Relaxed structures: Fm-3m Al(111) on R-3m LaCuO2(11-20)

11 cells of Al(111) on 2 of LaCuO2(11-20), with [2-31] along [2-201]; the film is strained by +4.0% and −4.5% in the plane and +0.7% along its normal. The learned potential PET-MAD placed the film on the substrate, for up to three pairs of terminations. DFT then relaxed up to 6 Å on each side of the interface, with the rest of the substrate held and the rest of the film rigid, and the same atoms of each slab alone.

The interface (Al66Cu20La20O40), relaxed in r2SCAN+rVV10:
146
Lattice="3.6285 6.178 0 -8.4794 6.178 0 0 0 44.8" pbc="T T F"
La -1.208 3.089 6.671
La -3.633 9.267 6.671
O -7.028 5.321 6.757
O -0.974 5.321 6.757
Cu -5.458 6.177 6.822
Cu 0.596 6.177 6.822
O -3.888 7.029 6.763
O 2.166 7.029 6.763
La -2.433 6.175 8.416
La 3.621 6.175 8.416
O 0.126 2.484 8.466
O -2.551 3.688 8.463
O -2.299 8.662 8.466
Cu -6.664 9.262 8.495
Cu -0.61 9.262 8.495
O -4.976 9.866 8.463
La -1.21 3.09 10.425
O -7.137 5.516 10.394
O -1.083 5.516 10.394
Cu -5.454 6.178 10.391
Cu 0.6 6.178 10.391
O -3.772 6.841 10.399
O 2.282 6.841 10.399
La -3.635 9.268 10.425
La 0 0 12.304
O 0.139 2.431 12.304
Cu -4.24 3.089 12.304
Cu 1.814 3.089 12.304
O -2.565 3.747 12.304
La -2.425 6.178 12.304
O -2.286 8.609 12.304
O -4.99 9.925 12.304
La -1.213 3.089 14.22
O -7.127 5.52 14.22
O -1.073 5.52 14.22
Cu -5.452 6.178 14.22
Cu 0.601 6.178 14.22
O -3.777 6.835 14.22
O 2.276 6.835 14.22
La -3.638 9.267 14.22
La 0 0 16.136
O 0.139 2.432 16.136
Cu -4.24 3.089 16.136
Cu 1.814 3.089 16.136
O -2.565 3.747 16.136
La -2.425 6.178 16.136
O -2.286 8.609 16.136
O -4.99 9.925 16.136
La -1.213 3.089 18.052
O -7.127 5.52 18.052
O -1.073 5.52 18.052
Cu -5.452 6.178 18.052
Cu 0.601 6.178 18.052
O -3.777 6.835 18.052
O 2.276 6.835 18.052
La -3.638 9.267 18.052
Cu -4.232 3.12 19.914
O -2.565 3.785 19.897
La 3.572 6.137 19.947
La -2.421 6.212 19.945
O 0.164 2.389 19.954
O -2.269 8.641 19.997
Cu -6.634 9.208 19.984
O -4.967 9.883 20.039
Cu -5.61 6.283 21.809
O -3.934 6.898 21.76
La -1.261 3.117 21.855
Cu 0.478 6.204 21.91
O 2.174 6.805 21.852
O -7.247 5.577 21.974
O -1.197 5.567 21.972
La -3.513 9.278 22.008
O -3.066 3.722 23.111
La -2.86 5.927 23.645
La 3.417 6.176 23.705
O -2.335 8.287 23.793
O -0.063 2.431 23.869
O -4.99 9.937 23.942
Cu 1.643 3.227 24.652
Cu -3.119 2.877 24.774
Al -0.675 2.804 25.547
Al -1.917 8.605 25.47
Al -4.58 9.666 25.697
Al 0.8 7.478 26.531
Al 1.185 4.692 26.572
Al -6.152 5.157 26.564
Al -6.577 7.97 26.65
Al -3.58 4.196 26.693
Al -1.351 5.801 26.687
Al -3.951 7.035 26.71
Al 3.388 6.305 26.865
Al 0.227 1.772 28.945
Al -2.412 2.845 28.901
Al -5.068 3.984 28.933
Al -0.311 4.513 28.911
Al -5.599 6.79 28.937
Al -0.892 7.388 28.882
Al -6.145 9.616 28.88
Al -2.94 5.663 28.957
Al 1.748 6.239 28.957
Al -3.52 8.497 28.953
Al -4.031 11.24 28.974
Al -1.349 1.569 31.221
Al 0.741 3.253 31.221
Al -1.901 4.377 31.221
Al 2.831 4.938 31.221
Al -4.544 5.5 31.221
Al 0.189 6.062 31.221
Al -7.186 6.623 31.221
Al -2.454 7.185 31.221
Al -5.096 8.308 31.221
Al -0.363 8.87 31.221
Al -3.006 9.993 31.221
Al -0.284 0.258 33.533
Al -0.837 3.066 33.533
Al -3.479 4.189 33.533
Al 1.254 4.751 33.533
Al -6.121 5.313 33.533
Al -1.389 5.874 33.533
Al -4.031 6.998 33.533
Al 0.702 7.559 33.533
Al -6.673 8.121 33.533
Al -1.941 8.683 33.533
Al -4.583 9.806 33.533
Al 0.19 1.804 35.833
Al -2.452 2.927 35.833
Al -5.095 4.05 35.833
Al -0.362 4.612 35.833
Al -3.004 5.735 35.833
Al 1.728 6.297 35.833
Al -5.647 6.858 35.833
Al -0.914 7.42 35.833
Al -3.556 8.543 35.833
Al -6.199 9.666 35.833
Al -4.109 11.351 35.833
Al -1.413 1.64 38.158
Al 0.677 3.325 38.158
Al -1.966 4.448 38.158
Al 2.767 5.01 38.158
Al -4.608 5.571 38.158
Al 0.125 6.133 38.158
Al -7.25 6.695 38.158
Al -2.518 7.256 38.158
Al -5.16 8.38 38.158
Al -0.427 8.941 38.158
Al -3.07 10.065 38.158

The strained slab of Fm-3m Al(111) alone (Al66), relaxed in r2SCAN+rVV10:
66
Lattice="3.6285 6.178 0 -8.4794 6.178 0 0 0 25.6" pbc="T T F"
Al -0.314 0.25 7.054
Al -0.867 3.059 7.054
Al -3.509 4.182 7.054
Al 1.224 4.744 7.054
Al -6.151 5.305 7.054
Al -1.419 5.867 7.054
Al -4.061 6.99 7.054
Al 0.672 7.552 7.054
Al -6.703 8.113 7.054
Al -1.971 8.675 7.054
Al -4.613 9.798 7.055
Al 0.187 1.782 9.351
Al -2.456 2.905 9.351
Al -5.098 4.028 9.352
Al -0.365 4.59 9.351
Al -3.008 5.713 9.351
Al 1.725 6.274 9.351
Al -5.65 6.836 9.351
Al -0.917 7.398 9.351
Al -3.56 8.521 9.352
Al -6.202 9.644 9.351
Al -4.112 11.329 9.351
Al -1.412 1.629 11.646
Al 0.678 3.314 11.646
Al -1.964 4.438 11.646
Al 2.769 4.999 11.646
Al -4.606 5.561 11.646
Al 0.126 6.122 11.646
Al -7.249 6.684 11.646
Al -2.516 7.246 11.646
Al -5.159 8.369 11.646
Al -0.426 8.931 11.646
Al -3.068 10.054 11.646
Al -0.347 0.319 13.957
Al -0.899 3.127 13.957
Al -3.542 4.25 13.957
Al 1.191 4.812 13.957
Al -6.184 5.374 13.957
Al -1.451 5.935 13.957
Al -4.094 7.059 13.957
Al 0.639 7.62 13.957
Al -6.736 8.182 13.957
Al -2.003 8.743 13.957
Al -4.646 9.867 13.957
Al 0.128 1.864 16.257
Al -2.515 2.988 16.257
Al -5.157 4.111 16.257
Al -0.424 4.673 16.257
Al -3.067 5.796 16.257
Al 1.666 6.357 16.257
Al -5.709 6.919 16.257
Al -0.977 7.481 16.257
Al -3.619 8.604 16.257
Al -6.261 9.727 16.257
Al -4.171 11.412 16.257
Al -1.476 1.701 18.582
Al 0.614 3.386 18.582
Al -2.028 4.509 18.582
Al 2.705 5.071 18.582
Al -4.671 5.632 18.582
Al 0.062 6.194 18.582
Al -7.313 6.756 18.582
Al -2.58 7.317 18.582
Al -5.223 8.441 18.582
Al -0.49 9.002 18.582
Al -3.132 10.125 18.582
